Relaxed structures from a DFT study of the reaction Si-O + HCl → Si-Cl + H-O of one molecule with one Si-O bond in organosilicate glass (SiCOH) with CH2 as a quarter of its bridges (modelled as Si32C16O48H32)

They can include metastable forms, forms that only their symmetry keeps from distorting, and reference structures, such as a clean host or a free molecule. Many lattices were held, and may come from another functional. Learned potentials proposed many of the starting structures, and made any amorphous part.

A cell of the film after the gas was taken out (16 C, 32 H, 48 O and 32 Si atoms), relaxed in r2SCAN+rVV10:
128
Lattice="11.8382 0.1619 0.2626 0.1612 11.999 0.07 0.2624 0.0721 12.0268" pbc="T T T"
C 9.444 9.149 0.299
O 8.118 4.076 0.508
O 4.808 1.446 0.843
H 9.864 10.043 0.78
H 1.396 0.961 0.902
O 8.378 6.623 0.972
O 2.393 9.844 1.006
H 7.448 11.537 1.081
H 4.137 3.883 1.408
Si 8.543 8.125 1.6
Si 5.905 9.707 1.572
Si 8.083 5.192 1.69
H 7.302 2.493 1.76
C 6.703 11.35 1.864
O 7.044 8.628 1.982
Si 5.617 0.905 2.166
H 1.124 4.886 2.16
O 6.631 5.134 2.402
C 4.1 4.082 2.486
H 10.329 4.832 2.505
H 2.486 7.388 2.506
O 4.596 9.523 2.508
Si 2.979 9.691 2.505
H 3.935 5.169 2.588
C 6.703 2.296 2.656
H 0.268 3.486 2.824
H 7.287 11.165 2.783
O 2.343 1.725 2.916
C 1.05 4.225 3.033
C 9.363 4.977 3.009
H 10.539 8.37 3.008
H 1.104 8.311 3.079
Si 5.838 3.88 3.156
C 9.502 8.063 3.205
C 2.192 8.198 3.19
Si 2.644 3.304 3.301
O 2.572 11.058 3.277
O 4.609 0.56 3.418
H 7.4 1.996 3.444
H 9.186 4.069 3.601
Si 3.011 0.465 3.729
H 9.083 8.832 3.869
Si 9.65 6.448 4.137
Si 0.635 5.194 4.542
O 11.206 6.355 4.634
O 3.018 3.319 4.898
Si 2.473 7.607 4.895
C 6.04 4.121 5.008
O 1.919 6.09 4.954
H 6.915 0.785 5.133
H 7.011 4.639 5.079
H 5.29 4.855 5.346
O 4.048 7.564 5.296
C 2.629 0.616 5.511
O 8.7 6.404 5.477
H 1.545 0.468 5.618
H 8.257 1.814 5.654
O 0.327 4.162 5.765
O 1.696 8.562 5.945
H 8.921 10.662 5.885
C 7.295 1.385 5.972
Si 3.113 2.266 6.14
H 3.271 11.802 6.127
O 6.509 7.638 6.168
Si 6.13 2.792 6.316
Si 4.979 7.983 6.54
O 4.636 2.238 6.684
Si 7.897 7.027 6.739
O 4.788 9.556 6.855
C 9.115 10.982 6.921
H 10.007 11.628 6.858
Si 0.977 4.011 7.236
Si 7.594 0.168 7.339
O 2.108 2.855 7.279
Si 0.915 8.939 7.297
O 11.169 9.052 7.271
O 8.72 8.211 7.453
O 6.731 3.442 7.689
O 1.657 5.408 7.706
O 1.315 10.464 7.697
O 6.322 11.456 7.686
Si 9.69 9.458 7.806
O 7.576 5.917 7.872
O 4.541 7.189 7.873
Si 5.066 10.564 8.098
O 3.726 11.426 8.355
O 11.617 3.831 8.532
O 1.305 7.887 8.476
O 8.052 0.878 8.74
Si 6.87 4.693 8.674
Si 2.19 11.18 8.873
Si 1.584 6.372 9.013
O 1.461 0.658 9.201
O 5.387 5.109 9.2
Si 4.573 6.497 9.33
H 3.893 2.28 9.448
O 9.823 9.65 9.426
O 5.384 9.765 9.454
O 3.029 6.296 9.778
O 7.748 4.282 9.957
Si 11.648 4.12 10.137
H 11.178 6.485 10.227
H 2.751 9.202 10.219
Si 7.68 0.728 10.303
C 2.118 10.088 10.34
C 12.097 5.908 10.412
O 5.333 7.392 10.443
O 7.61 8.783 10.431
O 6.084 0.756 10.525
Si 1.798 1.608 10.52
C 3.579 2.172 10.496
O 0.882 2.953 10.542
H 1.085 9.734 10.454
Si 6.006 8.85 10.619
O 10.202 3.785 10.737
Si 8.879 9.753 10.751
H 3.635 3.175 10.94
O 8.41 11.309 10.93
O 8.349 1.955 11.123
Si 8.655 3.55 11.068
H 0.537 5.919 11.197
Si 4.714 1.012 11.362
O 4.141 11.575 11.604
Si 2.624 11.006 11.834
H 0.343 0.29 11.989
C 1.417 0.522 11.988
H 10.572 8.594 12.059
O 5.707 9.439 12.078
